Relaxed structures from a DFT study of W at the Σ11 (332)[1-10] symmetric tilt grain boundary in bcc Mo

They can include metastable forms and reference structures, such as a clean host or a free molecule. Learned potentials proposed many of the starting structures, and made any amorphous part.

A periodic cell (Mo151W), relaxed in r2SCAN with the first 24 atoms held:
152
Lattice="8.9117 5.225 0 -8.9117 5.225 0 0 0 25.9668" pbc="T T T"
Mo 0 1.098 0.653
Mo -4.456 6.323 0.653
Mo 0 6.323 0.653
Mo 4.456 6.323 0.653
Mo -6.684 4.911 0.96
Mo -2.228 4.911 0.96
Mo 2.228 4.911 0.96
Mo 6.684 4.911 0.96
Mo -4.456 3.46 1.868
Mo 0 3.46 1.868
Mo 4.456 3.46 1.868
Mo 0 8.685 1.868
Mo 0 0.848 24.099
Mo -4.456 6.073 24.099
Mo 0 6.073 24.099
Mo 4.456 6.073 24.099
Mo -2.228 2.299 25.007
Mo 2.228 2.299 25.007
Mo -2.228 7.524 25.007
Mo 2.228 7.524 25.007
Mo -4.456 3.711 25.314
Mo 0 3.711 25.314
Mo 4.456 3.711 25.314
Mo 0 8.936 25.314
Mo -2.228 2.032 2.455
Mo 2.227 2.031 2.454
Mo -2.228 7.256 2.454
Mo 2.228 7.256 2.454
Mo 0.001 0.588 3.148
Mo -4.455 5.813 3.149
Mo 0.001 5.813 3.149
Mo 4.457 5.813 3.148
Mo -6.683 4.405 3.784
Mo -2.227 4.404 3.784
Mo 2.229 4.405 3.785
Mo 6.684 4.405 3.783
Mo -4.455 2.974 4.493
Mo 0.001 2.974 4.493
Mo 4.457 2.973 4.493
Mo 0.001 8.198 4.493
Mo -2.224 1.551 5.141
Mo 2.232 1.551 5.141
Mo -2.224 6.776 5.14
Mo 2.231 6.776 5.141
Mo 0.003 0.122 5.818
Mo -4.454 5.346 5.819
Mo 0.002 5.346 5.82
Mo 4.457 5.347 5.818
Mo -6.68 3.921 6.492
Mo -2.224 3.919 6.491
Mo 2.232 3.921 6.492
Mo 6.688 3.922 6.491
Mo 0.006 2.495 7.163
Mo -4.449 7.721 7.165
Mo 0.004 7.721 7.165
Mo 4.461 7.721 7.164
Mo -6.679 6.292 7.841
Mo -2.224 6.291 7.841
Mo 2.231 6.292 7.841
Mo 6.688 6.29 7.843
Mo -4.45 4.868 8.49
Mo 0.007 4.868 8.49
Mo 4.461 4.869 8.489
Mo 0.008 10.094 8.489
Mo -2.221 3.438 9.198
Mo 2.234 3.438 9.199
W -2.221 8.664 9.2
Mo 2.236 8.663 9.199
Mo 0.007 2.03 9.835
Mo -4.454 7.252 9.835
Mo 0.01 7.252 9.835
Mo 4.461 7.255 9.835
Mo -6.676 5.81 10.53
Mo -2.22 5.813 10.527
Mo 2.236 5.81 10.53
Mo 6.691 5.816 10.529
Mo -4.447 4.383 11.117
Mo 0.008 4.382 11.117
Mo 4.466 4.382 11.117
Mo 0.007 9.607 11.116
Mo -2.223 2.934 12.019
Mo 2.232 2.929 12.022
Mo -2.223 8.155 12.005
Mo 2.233 8.154 12.022
Mo 0.006 1.516 12.333
Mo -4.45 6.74 12.335
Mo 0.005 6.74 12.335
Mo 4.461 6.741 12.333
Mo -4.46 4.121 13.636
Mo -0.002 4.121 13.636
Mo 4.452 4.121 13.636
Mo -0.003 9.345 13.636
Mo -6.686 5.534 13.942
Mo -2.229 5.533 13.94
Mo 2.227 5.535 13.942
Mo 6.683 5.534 13.939
Mo -0.004 1.758 14.854
Mo -4.46 6.983 14.856
Mo -0.003 6.983 14.856
Mo 4.452 6.984 14.854
Mo -2.231 3.188 15.437
Mo 2.225 3.188 15.438
Mo -2.231 8.413 15.436
Mo 2.225 8.413 15.438
Mo -4.458 4.634 16.132
Mo -0.002 4.634 16.132
Mo 4.454 4.634 16.132
Mo -0.002 9.859 16.132
Mo -6.688 6.043 16.769
Mo -2.232 6.043 16.768
Mo 2.224 6.043 16.769
Mo 6.68 6.043 16.768
Mo -0.001 2.25 17.477
Mo -4.457 7.475 17.477
Mo -0.001 7.475 17.477
Mo 4.455 7.475 17.477
Mo -2.231 3.673 18.125
Mo 2.225 3.673 18.126
Mo -2.231 8.898 18.125
Mo 2.225 8.898 18.126
Mo -4.458 5.102 18.803
Mo -0.002 5.102 18.803
Mo 4.454 5.102 18.803
Mo -0.002 10.327 18.803
Mo -6.686 6.528 19.476
Mo -2.23 6.528 19.476
Mo 2.226 6.529 19.476
Mo 6.682 6.529 19.475
Mo -4.458 2.73 20.148
Mo -0.002 2.73 20.148
Mo 4.454 2.73 20.148
Mo -0.002 7.955 20.148
Mo -6.685 4.159 20.825
Mo -2.229 4.159 20.825
Mo 2.227 4.159 20.825
Mo 6.683 4.159 20.825
Mo -0.002 0.357 21.474
Mo -4.458 5.582 21.474
Mo -0.002 5.582 21.474
Mo 4.454 5.582 21.474
Mo -2.228 1.788 22.182
Mo 2.228 1.788 22.182
Mo -2.228 7.013 22.182
Mo 2.228 7.013 22.182
Mo -4.457 3.198 22.818
Mo -0.001 3.198 22.818
Mo 4.454 3.198 22.818
Mo -0.001 8.423 22.818
Mo -6.685 4.644 23.513
Mo -2.229 4.644 23.513
Mo 2.227 4.644 23.513
Mo 6.683 4.644 23.513

A periodic cell (Mo151W), relaxed in r2SCAN with the first 24 atoms held:
152
Lattice="8.9117 5.225 0 -8.9117 5.225 0 0 0 25.9668" pbc="T T T"
Mo 0 1.098 0.653
Mo -4.456 6.323 0.653
Mo 0 6.323 0.653
Mo 4.456 6.323 0.653
Mo -6.684 4.911 0.96
Mo -2.228 4.911 0.96
Mo 2.228 4.911 0.96
Mo 6.684 4.911 0.96
Mo -4.456 3.46 1.868
Mo 0 3.46 1.868
Mo 4.456 3.46 1.868
Mo 0 8.685 1.868
Mo 0 0.848 24.099
Mo -4.456 6.073 24.099
Mo 0 6.073 24.099
Mo 4.456 6.073 24.099
Mo -2.228 2.299 25.007
Mo 2.228 2.299 25.007
Mo -2.228 7.524 25.007
Mo 2.228 7.524 25.007
Mo -4.456 3.711 25.314
Mo 0 3.711 25.314
Mo 4.456 3.711 25.314
Mo 0 8.936 25.314
Mo -2.228 2.032 2.454
Mo 2.227 2.031 2.454
Mo -2.228 7.256 2.454
Mo 2.227 7.257 2.454
Mo 0.001 0.588 3.149
Mo -4.455 5.813 3.148
Mo 0.001 5.813 3.148
Mo 4.457 5.814 3.148
Mo -6.683 4.405 3.784
Mo -2.227 4.405 3.784
Mo 2.228 4.405 3.784
Mo 6.684 4.405 3.784
Mo -4.455 2.973 4.493
Mo 0.001 2.974 4.493
Mo 4.457 2.974 4.491
Mo 0.001 8.199 4.493
Mo -2.225 1.552 5.141
Mo 2.231 1.551 5.141
Mo -2.225 6.776 5.141
Mo 2.231 6.777 5.141
Mo 0.003 0.123 5.819
Mo -4.454 5.346 5.818
Mo 0.001 5.348 5.819
Mo 4.458 5.346 5.819
Mo -6.68 3.922 6.49
Mo -2.224 3.922 6.491
Mo 2.231 3.923 6.49
Mo 6.688 3.923 6.49
Mo 0.004 2.497 7.163
Mo -4.451 7.721 7.16
Mo 0.006 7.722 7.163
Mo 4.461 7.72 7.164
Mo -6.68 6.293 7.842
Mo -2.225 6.293 7.842
Mo 2.232 6.293 7.841
Mo 6.687 6.293 7.841
Mo -4.45 4.867 8.487
Mo 0.005 4.871 8.489
Mo 4.462 4.869 8.491
Mo 0.007 10.096 8.489
Mo -2.222 3.438 9.198
Mo 2.232 3.441 9.195
Mo -2.22 8.666 9.196
Mo 2.234 8.663 9.198
Mo 0.004 2.03 9.834
W -4.45 7.254 9.829
Mo 0.007 7.255 9.834
Mo 4.461 7.257 9.836
Mo -6.676 5.813 10.528
Mo -2.221 5.813 10.528
Mo 2.235 5.815 10.529
Mo 6.692 5.815 10.529
Mo -4.448 4.391 11.118
Mo 0.009 4.385 11.116
Mo 4.463 4.39 11.118
Mo 0.006 9.61 11.116
Mo -2.223 2.934 12.018
Mo 2.236 2.935 12.01
Mo -2.227 8.16 12.009
Mo 2.231 8.159 12.018
Mo 0.007 1.519 12.332
Mo -4.451 6.749 12.349
Mo 0.003 6.744 12.332
Mo 4.461 6.747 12.334
Mo -4.458 4.12 13.637
Mo -0.001 4.121 13.634
Mo 4.453 4.118 13.639
Mo -0.004 9.346 13.634
Mo -6.684 5.532 13.94
Mo -2.229 5.532 13.94
Mo 2.228 5.533 13.938
Mo 6.682 5.532 13.938
Mo -0.003 1.757 14.855
Mo -4.459 6.98 14.868
Mo -0.003 6.982 14.855
Mo 4.453 6.982 14.857
Mo -2.23 3.187 15.438
Mo 2.225 3.187 15.438
Mo -2.23 8.412 15.438
Mo 2.225 8.412 15.438
Mo -4.457 4.632 16.135
Mo -0.001 4.634 16.132
Mo 4.455 4.634 16.134
Mo -0.002 9.859 16.132
Mo -6.688 6.042 16.77
Mo -2.229 6.042 16.77
Mo 2.225 6.043 16.769
Mo 6.681 6.043 16.769
Mo -0.001 2.249 17.477
Mo -4.457 7.474 17.48
Mo -0.001 7.474 17.477
Mo 4.455 7.474 17.478
Mo -2.23 3.672 18.126
Mo 2.225 3.673 18.126
Mo -2.23 8.898 18.126
Mo 2.225 8.898 18.126
Mo -4.457 5.102 18.804
Mo -0.001 5.102 18.803
Mo 4.455 5.102 18.803
Mo -0.002 10.327 18.803
Mo -6.685 6.528 19.476
Mo -2.229 6.528 19.476
Mo 2.226 6.528 19.476
Mo 6.683 6.528 19.476
Mo -4.457 2.73 20.149
Mo -0.002 2.73 20.149
Mo 4.454 2.73 20.149
Mo -0.001 7.955 20.149
Mo -6.684 4.159 20.826
Mo -2.228 4.159 20.826
Mo 2.227 4.159 20.826
Mo 6.683 4.159 20.826
Mo -0.002 0.357 21.474
Mo -4.458 5.582 21.475
Mo -0.002 5.582 21.474
Mo 4.454 5.582 21.474
Mo -2.228 1.788 22.183
Mo 2.228 1.788 22.183
Mo -2.228 7.013 22.183
Mo 2.228 7.013 22.183
Mo -4.457 3.198 22.818
Mo -0.001 3.198 22.818
Mo 4.455 3.198 22.818
Mo -0.001 8.423 22.818
Mo -6.685 4.644 23.513
Mo -2.229 4.644 23.513
Mo 2.227 4.644 23.513
Mo 6.683 4.644 23.513

A periodic cell (Mo151W), relaxed in r2SCAN with the first 24 atoms held:
152
Lattice="8.9117 5.225 0 -8.9117 5.225 0 0 0 25.9668" pbc="T T T"
Mo 0 1.098 0.653
Mo -4.456 6.323 0.653
Mo 0 6.323 0.653
Mo 4.456 6.323 0.653
Mo -6.684 4.911 0.96
Mo -2.228 4.911 0.96
Mo 2.228 4.911 0.96
Mo 6.684 4.911 0.96
Mo -4.456 3.46 1.868
Mo 0 3.46 1.868
Mo 4.456 3.46 1.868
Mo 0 8.685 1.868
Mo 0 0.848 24.099
Mo -4.456 6.073 24.099
Mo 0 6.073 24.099
Mo 4.456 6.073 24.099
Mo -2.228 2.299 25.007
Mo 2.228 2.299 25.007
Mo -2.228 7.524 25.007
Mo 2.228 7.524 25.007
Mo -4.456 3.711 25.314
Mo 0 3.711 25.314
Mo 4.456 3.711 25.314
Mo 0 8.936 25.314
Mo -2.228 2.03 2.454
Mo 2.227 2.03 2.453
Mo -2.228 7.255 2.453
Mo 2.228 7.255 2.454
Mo 0.001 0.587 3.148
Mo -4.455 5.812 3.148
Mo 0.001 5.812 3.148
Mo 4.457 5.812 3.148
Mo -6.683 4.403 3.784
Mo -2.227 4.403 3.784
Mo 2.228 4.403 3.784
Mo 6.684 4.403 3.784
Mo -4.455 2.972 4.493
Mo 0 2.972 4.492
Mo 4.456 2.972 4.492
Mo 0.001 8.197 4.492
Mo -2.225 1.549 5.14
Mo 2.231 1.549 5.141
Mo -2.224 6.774 5.14
Mo 2.231 6.774 5.14
Mo 0.002 0.119 5.818
Mo -4.454 5.344 5.818
Mo 0.002 5.344 5.818
Mo 4.458 5.344 5.819
Mo -6.68 3.918 6.49
Mo -2.224 3.918 6.49
Mo 2.231 3.918 6.49
Mo -2.224 9.143 6.49
Mo 0.005 2.493 7.163
Mo -4.451 7.718 7.16
Mo 0.005 7.718 7.163
Mo 4.461 7.717 7.162
Mo -6.681 6.288 7.84
Mo -2.224 6.288 7.84
Mo 2.231 6.289 7.84
Mo 6.688 6.289 7.84
Mo -4.45 4.865 8.486
Mo 0.005 4.866 8.489
Mo 4.462 4.866 8.488
Mo 0.007 10.091 8.489
Mo -2.221 3.433 9.198
Mo 2.233 3.435 9.195
Mo -2.22 8.66 9.196
Mo 2.234 8.658 9.197
Mo 0.004 2.025 9.833
Mo 0.007 7.25 9.833
Mo 4.462 7.248 9.833
Mo -4.45 7.251 9.825
Mo -6.677 5.808 10.53
Mo -2.221 5.808 10.53
Mo 2.235 5.808 10.527
Mo 6.691 5.807 10.527
Mo -4.449 4.377 11.11
Mo 0.007 4.379 11.114
Mo 4.463 4.376 11.115
Mo 0.009 9.604 11.114
Mo -2.224 2.924 12.023
Mo 2.229 2.931 12.012
Mo 2.232 8.149 12.022
Mo -2.22 8.156 12.011
Mo 0.002 1.514 12.332
W -4.45 6.74 12.338
Mo 0.008 6.739 12.332
Mo 4.461 6.737 12.33
Mo -4.458 4.131 13.633
Mo -0.003 4.124 13.636
Mo 4.454 4.119 13.635
Mo -0.002 9.348 13.636
Mo -6.684 5.543 13.938
Mo -2.229 5.543 13.94
Mo 2.227 5.536 13.943
Mo 6.683 5.536 13.943
Mo -0.003 1.764 14.854
Mo -4.459 6.991 14.872
Mo -0.003 6.989 14.854
Mo 4.453 6.989 14.85
Mo -2.23 3.192 15.438
Mo 2.224 3.194 15.441
Mo -2.228 8.419 15.441
Mo 2.227 8.417 15.438
Mo -4.457 4.637 16.133
Mo -0.002 4.639 16.132
Mo 4.455 4.64 16.134
Mo 0 9.864 16.132
Mo -6.688 6.047 16.771
Mo -2.23 6.047 16.771
Mo 2.225 6.048 16.769
Mo 6.681 6.048 16.769
Mo -0.001 2.254 17.478
Mo -4.456 7.479 17.483
Mo 0 7.479 17.478
Mo 4.455 7.479 17.477
Mo -2.23 3.677 18.126
Mo 2.225 3.677 18.127
Mo -2.229 8.902 18.127
Mo 2.226 8.902 18.126
Mo -4.457 5.105 18.804
Mo -0.001 5.106 18.803
Mo 4.455 5.106 18.803
Mo -0.001 10.331 18.803
Mo -2.229 1.307 19.476
Mo 2.226 1.306 19.477
Mo -2.228 6.532 19.477
Mo 2.227 6.532 19.476
Mo -4.457 2.733 20.149
Mo -0.002 2.733 20.149
Mo 4.454 2.733 20.15
Mo -0.001 7.958 20.149
Mo -6.684 4.161 20.826
Mo -2.228 4.161 20.826
Mo 2.228 4.161 20.826
Mo 6.683 4.161 20.826
Mo -0.002 0.359 21.474
Mo -4.458 5.584 21.474
Mo -0.002 5.585 21.474
Mo 4.454 5.585 21.475
Mo -2.228 1.79 22.183
Mo 2.228 1.79 22.183
Mo -2.227 7.015 22.183
Mo 2.228 7.015 22.183
Mo -4.457 3.199 22.819
Mo -0.001 3.199 22.819
Mo 4.455 3.199 22.819
Mo -0.001 8.424 22.819
Mo -6.685 4.645 23.513
Mo -2.229 4.645 23.513
Mo 2.227 4.645 23.513
Mo 6.683 4.645 23.514

A periodic cell (Mo151W), relaxed in r2SCAN with the first 24 atoms held:
152
Lattice="8.9117 5.225 0 -8.9117 5.225 0 0 0 25.9668" pbc="T T T"
Mo 0 1.098 0.653
Mo -4.456 6.323 0.653
Mo 0 6.323 0.653
Mo 4.456 6.323 0.653
Mo -6.684 4.911 0.96
Mo -2.228 4.911 0.96
Mo 2.228 4.911 0.96
Mo 6.684 4.911 0.96
Mo -4.456 3.46 1.868
Mo 0 3.46 1.868
Mo 4.456 3.46 1.868
Mo 0 8.685 1.868
Mo 0 0.848 24.099
Mo -4.456 6.073 24.099
Mo 0 6.073 24.099
Mo 4.456 6.073 24.099
Mo -2.228 2.299 25.007
Mo 2.228 2.299 25.007
Mo -2.228 7.524 25.007
Mo 2.228 7.524 25.007
Mo -4.456 3.711 25.314
Mo 0 3.711 25.314
Mo 4.456 3.711 25.314
Mo 0 8.936 25.314
Mo -2.228 2.031 2.454
Mo 2.227 2.031 2.454
Mo -2.228 7.256 2.453
Mo 2.228 7.256 2.454
Mo 0.001 0.587 3.148
Mo -4.455 5.812 3.148
Mo 0.001 5.812 3.148
Mo 4.457 5.812 3.148
Mo -6.683 4.404 3.784
Mo -2.227 4.404 3.784
Mo 2.228 4.404 3.784
Mo 6.685 4.404 3.784
Mo -4.455 2.973 4.493
Mo 0.001 2.973 4.493
Mo 4.457 2.973 4.492
Mo 0.001 8.197 4.493
Mo -2.224 1.55 5.14
Mo 2.231 1.55 5.14
Mo -2.224 6.775 5.14
Mo 2.231 6.775 5.14
Mo 0.002 0.121 5.819
Mo -4.454 5.345 5.819
Mo 0.002 5.345 5.819
Mo 4.458 5.346 5.816
Mo -6.68 3.92 6.49
Mo -2.224 3.92 6.49
Mo 2.232 3.92 6.49
Mo -2.224 9.145 6.49
Mo 0.006 2.495 7.163
Mo -4.45 7.718 7.16
Mo 0.005 7.72 7.163
Mo 4.461 7.719 7.163
Mo -6.68 6.289 7.84
Mo -2.224 6.289 7.84
Mo 2.231 6.291 7.839
Mo 6.689 6.291 7.839
Mo -4.449 4.865 8.488
Mo 0.006 4.867 8.488
Mo 4.462 4.867 8.485
Mo 0.007 10.092 8.488
Mo -2.221 3.436 9.198
Mo 2.235 3.436 9.197
Mo -2.221 8.662 9.197
Mo 2.235 8.661 9.198
Mo 0.006 2.028 9.834
Mo -4.45 7.249 9.829
Mo 0.006 7.253 9.834
Mo 4.462 7.252 9.837
Mo -6.676 5.808 10.527
Mo -2.221 5.809 10.527
Mo 2.233 5.81 10.527
Mo 6.693 5.81 10.527
Mo -4.448 4.384 11.115
Mo 0.006 4.382 11.115
W 4.464 4.379 11.11
Mo 0.01 9.607 11.115
Mo -2.223 2.928 12.021
Mo 2.235 2.936 12.009
Mo -2.226 8.161 12.009
Mo 2.232 8.153 12.021
Mo 0.006 1.516 12.332
Mo -4.451 6.748 12.332
Mo 0.005 6.741 12.332
Mo 4.461 6.745 12.335
Mo -4.459 4.124 13.635
Mo -0.001 4.123 13.635
Mo 4.453 4.127 13.649
Mo -0.005 9.348 13.635
Mo -6.685 5.535 13.941
Mo -2.228 5.535 13.94
Mo 2.225 5.54 13.949
Mo 6.685 5.54 13.948
Mo -0.004 1.761 14.855
Mo -4.459 6.984 14.856
Mo -0.003 6.986 14.855
Mo 4.452 6.986 14.859
Mo -2.23 3.191 15.438
Mo 2.225 3.191 15.439
Mo -2.23 8.415 15.439
Mo 2.225 8.416 15.438
Mo -4.457 4.637 16.133
Mo -0.002 4.636 16.133
Mo 4.454 4.636 16.139
Mo -0.001 9.861 16.133
Mo -6.687 6.045 16.769
Mo -2.231 6.045 16.769
Mo 2.224 6.046 16.771
Mo 6.681 6.046 16.771
Mo -0.001 2.252 17.478
Mo -4.457 7.476 17.479
Mo -0.001 7.477 17.478
Mo 4.455 7.477 17.478
Mo -2.23 3.675 18.127
Mo 2.225 3.675 18.127
Mo -2.229 8.9 18.127
Mo 2.226 8.9 18.127
Mo -4.457 5.104 18.803
Mo -0.002 5.104 18.803
Mo 4.455 5.104 18.804
Mo -0.001 10.329 18.803
Mo 2.226 1.305 19.476
Mo -2.229 6.53 19.476
Mo 2.226 6.53 19.477
Mo 6.682 6.53 19.477
Mo -4.458 2.731 20.149
Mo -0.002 2.731 20.149
Mo 4.454 2.731 20.149
Mo -0.002 7.956 20.149
Mo -6.684 4.16 20.826
Mo -2.229 4.16 20.826
Mo 2.227 4.16 20.826
Mo 6.683 4.16 20.826
Mo -0.002 0.358 21.474
Mo -4.458 5.583 21.475
Mo -0.002 5.583 21.474
Mo 4.454 5.583 21.475
Mo -2.228 1.789 22.183
Mo 2.228 1.789 22.183
Mo -2.228 7.014 22.183
Mo 2.228 7.014 22.183
Mo -4.457 3.198 22.819
Mo -0.001 3.198 22.819
Mo 4.455 3.198 22.819
Mo -0.001 8.423 22.819
Mo -6.685 4.644 23.514
Mo -2.229 4.644 23.514
Mo 2.227 4.644 23.513
Mo 6.683 4.644 23.513

A periodic cell (Mo151W), relaxed in r2SCAN with the first 24 atoms held:
152
Lattice="8.9117 5.225 0 -8.9117 5.225 0 0 0 25.9668" pbc="T T T"
Mo 0 1.098 0.653
Mo -4.456 6.323 0.653
Mo 0 6.323 0.653
Mo 4.456 6.323 0.653
Mo -6.684 4.911 0.96
Mo -2.228 4.911 0.96
Mo 2.228 4.911 0.96
Mo 6.684 4.911 0.96
Mo -4.456 3.46 1.868
Mo 0 3.46 1.868
Mo 4.456 3.46 1.868
Mo 0 8.685 1.868
Mo 0 0.848 24.099
Mo -4.456 6.073 24.099
Mo 0 6.073 24.099
Mo 4.456 6.073 24.099
Mo -2.228 2.299 25.007
Mo 2.228 2.299 25.007
Mo -2.228 7.524 25.007
Mo 2.228 7.524 25.007
Mo -4.456 3.711 25.314
Mo 0 3.711 25.314
Mo 4.456 3.711 25.314
Mo 0 8.936 25.314
Mo -2.228 2.031 2.454
Mo 2.227 2.031 2.454
Mo -2.228 7.257 2.453
Mo 2.228 7.256 2.454
Mo 0.001 0.588 3.149
Mo -4.455 5.813 3.149
Mo 0.001 5.813 3.149
Mo 4.457 5.813 3.149
Mo -6.683 4.404 3.784
Mo -2.227 4.405 3.784
Mo 2.228 4.404 3.784
Mo 6.684 4.405 3.785
Mo -4.455 2.973 4.494
Mo 0.001 2.974 4.493
Mo 4.457 2.973 4.493
Mo 0.001 8.198 4.493
Mo -2.225 1.551 5.141
Mo 2.231 1.551 5.141
Mo -2.225 6.776 5.14
Mo 2.231 6.776 5.141
Mo 0.002 0.122 5.819
Mo -4.454 5.346 5.819
Mo 0.002 5.346 5.819
Mo 4.458 5.347 5.819
Mo -6.679 3.921 6.492
Mo -2.224 3.921 6.491
Mo 2.231 3.921 6.492
Mo 6.687 3.922 6.491
Mo 0.005 2.495 7.164
Mo -4.451 7.721 7.162
Mo 0.006 7.721 7.162
Mo 4.461 7.72 7.164
Mo -6.681 6.291 7.841
Mo -2.224 6.293 7.838
Mo 2.232 6.291 7.841
Mo 6.687 6.29 7.841
Mo -4.448 4.869 8.491
Mo 0.005 4.869 8.491
Mo 4.462 4.868 8.489
Mo 0.007 10.093 8.489
Mo -2.221 3.439 9.199
Mo 2.234 3.437 9.198
Mo -2.221 8.661 9.198
Mo 2.235 8.662 9.198
Mo 0.006 2.028 9.835
Mo -4.451 7.253 9.832
Mo 0.006 7.253 9.832
Mo 4.461 7.253 9.835
Mo -6.678 5.81 10.529
W -2.221 5.814 10.533
Mo 2.237 5.81 10.529
Mo 6.691 5.812 10.527
Mo -4.452 4.381 11.119
Mo 0.012 4.38 11.119
Mo 4.464 4.383 11.117
Mo 0.008 9.608 11.116
Mo -2.224 2.939 12.019
Mo 2.234 2.927 12.023
Mo -2.224 8.155 12.011
Mo 2.23 8.152 12.023
Mo 0.003 1.516 12.333
Mo -4.449 6.739 12.331
Mo 0.003 6.739 12.331
Mo 4.463 6.742 12.333
Mo -4.462 4.119 13.64
Mo 0.001 4.119 13.64
Mo 4.452 4.121 13.636
Mo -0.001 9.346 13.636
Mo -6.685 5.536 13.942
Mo -2.229 5.532 13.933
Mo 2.228 5.536 13.942
Mo 6.683 5.533 13.938
Mo -0.002 1.758 14.855
Mo -4.46 6.983 14.854
Mo -0.002 6.983 14.854
Mo 4.452 6.983 14.855
Mo -2.23 3.188 15.436
Mo 2.226 3.189 15.439
Mo -2.23 8.413 15.435
Mo 2.226 8.414 15.439
Mo -4.456 4.635 16.133
Mo -0.002 4.635 16.133
Mo 4.455 4.634 16.132
Mo -0.002 9.859 16.132
Mo -6.687 6.044 16.77
Mo -2.231 6.044 16.767
Mo 2.225 6.044 16.77
Mo 6.681 6.044 16.768
Mo -0.001 2.25 17.478
Mo -4.456 7.475 17.477
Mo -0.001 7.475 17.477
Mo 4.455 7.475 17.478
Mo -2.23 3.673 18.125
Mo 2.226 3.673 18.126
Mo -2.23 8.898 18.125
Mo 2.226 8.898 18.126
Mo -4.457 5.102 18.803
Mo -0.001 5.102 18.803
Mo 4.455 5.102 18.803
Mo -0.001 10.327 18.803
Mo -6.685 6.529 19.476
Mo -2.229 6.529 19.475
Mo 2.227 6.529 19.476
Mo 6.682 6.529 19.476
Mo -4.457 2.73 20.148
Mo -0.002 2.73 20.148
Mo 4.454 2.73 20.148
Mo -0.002 7.955 20.148
Mo -6.684 4.159 20.825
Mo -2.228 4.159 20.825
Mo 2.227 4.159 20.825
Mo 6.683 4.159 20.825
Mo -0.002 0.357 21.474
Mo -4.458 5.583 21.474
Mo -0.002 5.582 21.474
Mo 4.454 5.582 21.474
Mo -2.228 1.789 22.182
Mo 2.228 1.789 22.183
Mo -2.228 7.014 22.182
Mo 2.228 7.014 22.183
Mo -4.457 3.198 22.818
Mo -0.001 3.198 22.818
Mo 4.455 3.198 22.818
Mo -0.001 8.423 22.818
Mo -6.685 4.644 23.513
Mo -2.229 4.644 23.513
Mo 2.227 4.644 23.513
Mo 6.683 4.644 23.513
